Relaxed structures: amorphous Al50Si30Li20 oxide

A learned potential made each cell by melting and quenching, and DFT then relaxed it at 0 K.

A cell of the glass, with its volume free (Al20Li8O58Si12), relaxed in r2SCAN+rVV10:
98
Lattice="10.3498 0 0 0 10.3498 0 0 0 10.3498" pbc="T T T"
Al 4.611 1.304 0.089
Si 4.351 8.782 0.082
O 9.545 0.408 0.219
O 6.245 1.851 0.235
Si 0.444 1.469 0.259
O 3.308 5.694 0.364
O 3.443 2.718 0.534
Si 6.791 3.33 0.603
O 5.601 4.405 0.606
O 0.853 7.148 0.689
Li 9.367 6.546 0.846
O 4.393 10.149 0.962
O 4.98 7.604 1.111
Al 8.422 9.622 1.41
Si 3.894 6.527 1.725
O 1.004 1.697 1.857
Al 2.47 2.84 2.047
O 7.495 3.296 2.042
O 8.964 8.034 2.011
O 0.931 9.359 2.129
O 9.56 5.044 2.218
Si 1.193 7.776 2.164
O 2.815 7.567 2.311
O 1.79 4.41 2.392
O 8.874 0.502 2.748
Li 4.977 9.136 2.688
O 6.912 9.357 2.715
O 4.315 5.461 2.83
O 7.051 6.141 2.905
Al 0.267 0.36 3.015
Al 8.043 4.637 2.955
Si 0.545 5.158 3.102
Al 7.722 7.781 3.21
O 3.585 2.667 3.349
O 0.726 6.766 3.371
Al 7.311 0.479 3.68
O 5.835 1.376 3.903
Al 5.601 5.939 3.903
Li 3.178 4.444 4.104
O 5.07 7.622 4.136
Si 4.413 1.834 4.492
O 0.836 0.092 4.625
O 0.447 4.531 4.594
O 3.418 0.528 4.738
O 8.228 4.498 4.68
O 7.923 7.74 4.954
O 5.738 4.672 5.073
O 9.507 2.164 5.192
O 7.792 0.117 5.356
Si 1.982 0.839 5.453
O 1.679 2.469 5.5
Si 0.229 3.272 5.599
Li 8.868 6.154 5.605
Si 4.617 7.972 5.653
Si 7.106 4.195 5.83
O 2.968 7.87 5.821
O 4.306 2.616 5.919
Al 7.253 8.933 6.039
O 2.759 5.129 6.119
O 5.466 9.276 6.106
Al 8.357 1.489 6.323
O 7.127 2.711 6.443
Si 2.292 6.604 6.646
O 5.199 6.791 6.575
O 0.699 6.959 6.786
Li 0.882 9.079 6.901
O 1.981 0.322 6.996
Al 3.478 3.706 6.967
O 7.579 5.209 7.026
O 10.258 3.831 7.09
O 7.761 8.744 7.701
Li 5.095 10.163 7.766
O 8.871 0.903 7.891
O 2.275 3.015 8.142
Al 4.762 6.19 8.098
O 3.018 6.703 8.159
Al 2.509 1.239 8.397
O 4.412 4.447 8.361
Al 10.17 6.971 8.383
Al 0.771 3.883 8.592
O 0.018 8.71 8.66
O 4.177 1.062 8.772
Al 7.552 5.292 8.756
Al 8.93 9.783 8.85
O 0.894 5.607 9.037
Li 8.646 2.338 9.065
O 6.181 6.385 9.096
Al 6.94 8.012 9.117
O 5.307 8.788 9.123
O 8.674 6.576 9.186
O 7.753 3.843 9.702
O 1.614 0.726 9.795
Al 2.128 6.723 9.823
O 0.103 2.873 9.881
O 2.852 8.367 10.025
Al 4.137 4.193 10.13
Li 1.168 9.248 10.221
O 7.796 9.153 10.16

A cell of the glass, with its volume free (Al20Li8O58Si12), relaxed in r2SCAN+rVV10:
98
Lattice="10.54 0 0 0 10.54 0 0 0 10.54" pbc="T T T"
O 4.13 4.562 0.112
Si 5.403 5.635 0.063
Si 4.916 0.794 0.333
O 1.61 3.987 0.344
O 5.885 10.013 0.285
O 8.162 3.033 0.504
O 7.706 8.182 0.551
O 2.041 8.553 0.911
O 5.71 2.014 1.067
O 3.621 0.494 1.185
Si 2.896 4.468 1.211
Al 9.342 7.685 1.38
Si 7.281 2.237 1.575
O 6.013 5.628 1.581
Al 7.271 9.601 1.588
O 1.085 0.665 1.76
O 7.836 0.757 1.935
O 8.789 6.004 1.942
Al 2.41 10 1.864
O 2.895 5.899 1.957
Li 5.152 7.423 1.964
O 3.061 3.244 2.297
Al 7.412 5.024 2.423
O 0.261 7.182 2.361
Al 1.988 7.358 2.396
Li 9.73 0.415 2.515
O 8.817 9.003 2.547
Al 1.911 1.939 2.748
O 6.011 9.036 2.7
Li 4.93 2.714 2.833
O 7.08 3.32 2.766
O 2.796 8.833 3.116
Al 9.783 6.133 3.477
O 0.571 2.443 3.776
O 2.617 0.811 3.924
O 7.89 5.531 4.123
O 0.323 5.002 4.177
Li 3.874 5.731 4.199
O 4.854 7.381 4.313
Si 5.811 8.707 4.267
Al 8.825 8.862 4.288
O 2.227 6.86 4.407
O 4.971 1.969 4.609
Li 0.91 0.723 4.704
Al 3.303 8.307 4.716
O 9.84 7.488 4.754
O 9.717 10.296 4.753
Si 0.592 3.607 4.908
O 5.425 4.835 4.967
O 7.238 8.712 4.994
O 4.632 9.647 4.986
Al 3.914 0.709 5.057
Si 6.989 5.072 5.386
Al 0.952 7.369 5.497
Al 5.39 3.196 5.685
O 2.082 3.469 5.667
O 7.168 3.428 5.813
O 10.032 3.386 6.035
O 2.065 8.776 6.025
Si 9.726 0.041 6.367
O 0.688 0.552 6.613
O 8.564 1.133 6.714
Al 8.576 2.867 6.694
O 7.412 5.799 6.742
O 3.439 0.555 6.882
Li 8.97 7.164 6.935
O 0.378 6.69 6.966
O 4.369 3.346 7.094
Si 2.793 3.753 7.111
O 9.119 9.361 7.248
O 6.081 0.553 7.309
Al 1.948 10.072 7.292
O 2.601 5.337 7.401
Al 7.635 10.433 7.926
Si 4.667 0.312 8.008
Si 1.262 5.993 8.113
O 8.304 3.517 8.307
O 2.22 2.963 8.432
Al 7.694 5.22 8.427
O 7.087 8.847 8.647
O 4.397 9.375 8.582
O 0.378 4.762 8.715
O 8.673 6.545 8.862
O 1.497 9.854 8.943
Li 4.849 3.371 9.097
O 1.779 6.967 9.236
O 8.206 0.734 9.342
O 4.585 1.33 9.339
Si 1.038 3.49 9.447
O 6.248 4.98 9.395
Al 8.483 8.12 9.487
Al 8.77 2.33 9.588
Al 5.62 8.663 9.62
O 10.534 2.296 9.666
Al 1.24 8.432 9.919
Li 0.739 0.633 10.21
O 5.047 7.198 10.372
O 10.05 8.368 10.363

A cell of the glass, with its volume free (Al20Li8O58Si12), relaxed in r2SCAN+rVV10:
98
Lattice="10.7623 0 0 0 10.7623 0 0 0 10.7623" pbc="T T T"
Li 4.745 7.486 0.116
O 9.737 0.948 0.245
Al 5.332 0.122 0.282
Al 0.636 1.51 0.545
Si 7.403 9.394 0.475
O 6.258 6.427 0.6
Si 10.506 6.7 0.609
Al 4.669 3.853 0.88
Li 1.683 4.298 0.924
O 7.871 2.777 1.085
O 9.183 5.93 1.113
O 7.331 0.077 1.212
Al 2.987 10.354 1.285
O 3.445 5.009 1.387
O 1.482 0.366 1.535
Al 8.548 1.256 1.548
O 8.069 8.367 1.469
O 2.9 8.617 1.499
Al 7.64 6.679 1.581
O 0.398 2.9 1.666
O 4.635 0.072 1.946
O 0.615 7.279 1.865
O 5.032 2.64 2.058
Li 8.633 4.386 2.267
Si 1.858 8.035 2.586
Li 0.399 0.004 2.981
Si 4.97 1.326 3.004
O 9.523 1.283 2.97
Al 3.317 5.306 3.081
O 7.434 5.753 3.059
Si 10.615 2.568 3.181
O 2.621 6.95 3.611
O 1.36 9.221 3.576
O 4.885 5.182 3.72
O 6.354 1.067 3.819
O 9.755 3.81 3.791
O 2.139 4.254 3.825
O 3.698 1.213 3.962
O 0.882 1.792 4.127
Si 6.232 5.92 4.129
O 5.983 7.529 4.325
Li 8.702 0.29 4.426
Al 2.325 1.307 4.947
Al 0.926 9.498 5.263
O 10.004 9.832 5.293
Si 2.036 4.203 5.437
Al 6.216 0.524 5.518
Al 9.679 4.367 5.489
Al 2.648 7.077 5.462
O 6.657 5.24 5.556
O 5.404 9.796 5.642
Si 5.563 8.23 5.765
O 2.83 2.787 5.925
O 1.086 7.828 5.912
O 1.824 0.018 5.985
Li 6.742 3.395 6.02
O 0.553 4.203 5.999
O 2.839 5.461 6.023
O 7.804 0.244 6.142
O 9.236 6.102 6.093
O 5.455 1.945 6.231
O 4.089 7.662 6.165
O 8.621 3.408 6.471
Al 7.538 6.121 6.801
Al 10.442 7.2 6.829
O 6.647 7.623 6.831
Al 9.182 10.205 6.771
Si 4.158 2.503 6.985
Li 4.554 5.9 7.038
O 4.554 3.924 7.597
O 9.438 8.53 7.673
Li 1.126 0.897 7.844
O 9.952 0.42 8.001
O 3.486 1.475 7.998
Al 8.67 3.728 8.172
O 0.31 6.461 8.201
O 7.433 5.036 8.257
O 2.088 4.588 8.716
O 10.19 4.07 8.883
Al 3.77 4.561 9.043
Si 0.628 5.129 9.021
O 8.103 2.348 9.232
O 4.765 6.004 9.176
Si 8.969 8.225 9.255
Al 9.069 0.749 9.41
O 7.764 7.22 9.371
Al 3.099 1.651 9.667
Al 6.49 5.865 9.687
O 1.37 1.678 9.772
O 8.366 9.743 9.815
O 5.98 1.487 10.235
O 3.722 3.213 10.269
O 10.169 7.912 10.308
O 3.627 0.174 10.486
Si 7 2.688 10.473
O 6.17 4.079 10.474
O 0.693 5.596 10.634
O 5.884 9.242 10.71

A cell of the glass, with its volume free (Al20Li8O58Si12), relaxed in r2SCAN+rVV10:
98
Lattice="10.4437 0 0 0 10.4437 0 0 0 10.4437" pbc="T T T"
Al 4.962 9.094 0.235
Li 1.396 5.935 0.313
O 0.286 0.499 0.576
Li 8.998 6.177 0.658
Al 7.56 0.34 0.785
O 2.412 4.307 0.822
Li 2.276 0.706 0.989
Al 7.842 3.231 1.001
O 5.946 10.339 0.981
O 7.475 7.574 1.106
Al 3.942 6.799 1.575
O 2.241 6.905 1.923
O 4.431 8.476 1.904
Al 10.203 1.462 2.031
O 0.025 5.654 2.014
O 9.279 3.081 2.067
O 6.535 3.385 2.08
O 8.546 0.562 2.174
O 1.425 2.077 2.245
Li 5.171 1.221 2.382
Al 2.404 3.479 2.428
O 4.872 5.589 2.412
O 4.07 2.967 2.478
Si 7.821 7.383 2.686
O 3.022 0.075 2.781
Si 5.25 4.041 2.762
O 8.046 5.779 2.928
Si 1.249 6.192 2.947
Al 9.365 4.611 3.016
O 9.099 8.31 3.05
Si 4.105 9.4 3.258
O 0.172 0.397 3.521
O 1.947 4.808 3.55
Al 9.136 9.967 3.489
O 6.62 7.875 3.634
Al 1.824 0.949 3.817
O 5.39 10.236 3.814
Li 5.943 6.16 4.183
O 0.794 7.057 4.236
O 5.438 4.101 4.388
O 3.632 8.427 4.459
O 2.007 2.546 4.641
O 9.955 4.455 4.642
Al 6.51 9.222 4.752
O 8.031 10.27 4.859
Al 1.151 4.024 5.136
O 6.886 2.15 5.363
O 2.278 0.241 5.484
Li 8.788 5.877 5.522
Si 5.576 3.067 5.654
O 6.986 5.997 5.651
Si 0.862 6.997 5.852
Si 8.004 1.113 5.953
O 9.464 1.795 5.999
O 4.281 2.23 5.952
Al 3.027 9.121 5.954
O 1.583 5.525 6.203
Al 2.631 1.86 6.285
O 6.34 8.701 6.334
O 1.565 8.296 6.442
O 9.916 6.993 6.7
O 1.268 3.149 6.898
O 5.799 4.007 6.983
Si 6.453 5.493 7.015
O 7.559 0.583 7.402
Li 1.053 10.315 7.362
Al 10.012 2.529 7.504
O 3.839 8.863 7.477
Al 5.448 8.307 7.684
O 5.27 6.426 7.779
O 2.711 1.014 7.877
Al 1.39 4.882 7.915
O 8.165 2.983 8.149
O 7.643 5.524 8.115
O 10.141 4.282 8.337
Al 10.37 7.489 8.398
O 10.248 1.137 8.538
Al 7.001 1.681 8.63
O 5.309 1.337 8.728
O 2.982 4.532 8.721
Si 8.564 4.425 8.811
O 1.254 6.432 8.838
Li 2.592 8.507 8.942
O 0.455 9.149 8.893
Si 3.797 0.946 9.062
Al 4.39 5.75 9.158
O 6.142 8.558 9.332
O 9.059 7.192 9.465
Si 10.129 10.403 9.629
Al 7.774 8.204 9.955
O 8.558 9.851 10.022
O 3.605 10.012 9.96
Si 3.415 3.703 10.14
O 4.901 4.372 10.149
O 3.26 2.102 10.154
O 4.077 7.085 10.259
O 7.562 1.864 10.36
O 8.372 4.522 10.4

A cell of the glass, with its volume free (Al20Li8O58Si12), relaxed in r2SCAN+rVV10:
98
Lattice="10.4968 0 0 0 10.4968 0 0 0 10.4968" pbc="T T T"
Al 10.071 5.129 0.406
O 8.414 2.257 0.519
Li 2.719 5.667 0.621
Al 0.708 0.02 0.721
O 4.879 1.031 0.719
Al 3.323 1.901 0.742
Al 6.564 2.028 0.845
O 5.491 8.904 0.752
Si 5.208 7.301 0.908
O 6.427 6.199 0.951
O 10.339 8.983 1.127
O 0.105 3.793 1.403
O 9.766 6.471 1.455
Al 8.5 10.212 1.532
O 2.206 0.618 1.555
Al 5.453 10.252 1.818
O 7.006 0.58 1.928
O 6.022 3.254 1.913
O 9.913 0.739 1.965
Al 9.577 2.489 1.952
Si 9.546 7.934 2.067
O 8.086 8.624 2.119
O 3.404 2.889 2.251
O 4.425 7.188 2.292
O 2.101 5.938 2.47
Li 1.846 3.988 2.709
O 2.296 8.577 2.94
Si 4.826 3.286 2.978
Li 0.321 5.959 3.057
Si 3.004 7.138 3.069
Al 2.64 10.247 3.082
O 4.443 10.368 3.258
O 4.711 4.797 3.521
O 9.106 2.925 3.564
O 10.098 7.828 3.579
O 5.082 2.315 4.288
O 9.437 5.397 4.516
O 1.91 0.262 4.634
O 3.496 6.858 4.627
Al 5.173 0.636 4.713
O 0.936 3.757 4.658
Si 9.776 3.822 4.711
Al 9.149 7.065 4.806
Si 4.348 5.505 4.932
O 7.566 7.777 5.132
Li 0.222 9.677 5.419
O 6.351 10.081 5.42
O 9.096 0.276 5.707
O 3.45 4.445 5.73
O 5.736 5.595 5.765
Al 7.959 9.455 5.763
Li 5.49 3.438 5.988
Al 1.991 3.647 6.028
O 4.116 0.106 6.095
Si 2.536 0.49 6.098
O 9.941 7.953 6.145
O 9.379 3.281 6.195
Al 8.542 1.757 6.503
O 6.841 2.181 6.503
Al 6.667 6.881 6.463
O 2.416 2.03 6.623
Al 5.62 9.622 7.079
O 8.187 6.302 7.22
O 1.734 10.144 7.245
O 5.336 7.822 7.259
O 7.538 9.182 7.441
O 0.142 5.823 7.545
Si 9.609 7.091 7.479
Li 8.786 4.473 7.746
O 4.678 3.013 7.846
O 1.821 3.98 7.868
O 2.707 6.477 8.013
Al 6.156 1.897 8.074
O 8.611 1.752 8.304
O 5.747 0.273 8.362
Al 3.003 2.651 8.379
Si 1.498 5.519 8.397
Al 4.068 7.435 8.512
O 3.699 9.156 8.641
O 9.715 8.041 8.773
Si 2.379 10.077 8.776
O 6.071 5.273 9.018
Al 8.169 8.894 9.037
O 2.839 1.105 9.253
Al 5.118 3.88 9.381
O 7.245 7.569 9.578
O 6.318 2.635 9.69
Si 9.077 1.35 9.767
Li 4.897 10.129 9.813
O 8.585 5.161 9.915
O 1.473 9.478 9.917
O 0.149 1.25 10.008
O 1.054 5.617 9.961
Si 7.177 6.015 9.986
O 3.51 3.395 10.069
O 8.399 10.319 10.136
O 4.188 6.871 10.192
Li 0.525 7.906 10.167

A cell of the glass, with its volume free (Al20Li8O58Si12), relaxed in r2SCAN+rVV10:
98
Lattice="10.4989 0 0 0 10.4989 0 0 0 10.4989" pbc="T T T"
Si 7.854 0.086 0.233
O 9.619 3.456 0.161
O 4.017 5.374 0.248
O 3.432 2.29 0.876
O 1.187 5.456 0.921
Si 3.914 8.655 0.868
O 7.326 1.419 1.005
O 1.348 9.287 0.996
Al 1.078 7.396 1.136
Li 10.223 1.615 1.248
O 2.906 7.414 1.334
Al 6.906 7.815 1.31
O 7.717 9.432 1.429
O 3.907 10.137 1.376
Al 10.386 4.364 1.463
O 5.979 5.425 1.609
O 5.18 7.918 1.672
Al 4.331 6.228 1.848
Al 3.79 1.165 2.135
O 0.613 2.973 2.2
O 7.831 6.885 2.399
Si 6.839 1.892 2.499
O 10.107 0.143 2.643
Al 7.457 5.097 2.575
O 0.22 7.673 2.612
O 9.33 5.071 2.692
Al 1.185 9.856 2.701
O 5.287 1.705 2.793
O 7.511 3.301 2.82
O 2.192 0.997 2.948
Al 8.602 9.949 3.1
Si 1.584 2.49 3.398
Al 9.311 7.083 3.41
O 7.531 0.832 3.636
O 4.132 6.063 3.573
O 2.802 3.454 3.741
Li 9.447 3.194 3.831
O 2.261 9.054 3.841
O 8.57 8.616 4.135
O 6.647 5.245 4.271
Li 2.713 5.171 4.547
O 0.528 2.34 4.618
Si 5.277 6.091 4.693
Li 4.024 2.789 5.021
O 9.484 6.423 5.106
Al 6.57 1.074 5.19
O 5.791 7.533 5.155
O 1.661 6.84 5.29
Si 2.051 8.467 5.291
O 5.935 2.669 5.365
O 5.409 10.387 5.389
Al 7.071 3.968 5.461
Li 7.87 7.628 5.54
O 8.584 3.11 5.655
O 0.713 9.201 5.922
O 4.536 5.316 5.964
Si 0.314 6.166 5.956
Al 5.027 8.868 5.981
Al 0.939 2.923 6.194
O 0.644 4.66 6.307
O 3.314 8.668 6.317
O 2.63 2.658 6.452
O 7.736 0.846 6.647
O 6.897 4.928 6.915
Si 8.771 2.166 6.965
O 10.353 1.948 7.24
Si 0.002 8.907 7.331
Si 5.367 5.013 7.373
O 0.133 7.182 7.388
O 6.037 8.797 7.515
O 8.923 9.1 7.46
Al 7.429 9.92 7.759
Al 3.38 2.732 7.949
O 4.856 3.62 8.031
Li 2.979 9.772 8.315
O 8.233 2.689 8.391
O 5.142 6.175 8.484
O 0.914 9.554 8.491
O 9.489 5.436 8.836
O 3.416 1.202 8.856
O 1.742 5.927 8.861
Al 5.506 7.864 8.931
Li 6.335 2.739 9.038
Si 0.222 6.432 8.956
Li 10.193 2.042 9.307
O 2.346 3.379 9.353
Al 8.554 4.115 9.442
O 6.996 10.319 9.403
O 4.137 8.613 9.735
O 6.903 4.307 9.857
Si 2.586 1.885 10.108
O 0.069 7.568 10.105
Al 2.407 5.004 10.162
O 6.625 7.238 10.154
Al 0.503 9.983 10.152
O 9.395 0.21 10.294
O 1.165 1.167 10.289
Al 5.796 5.506 10.303
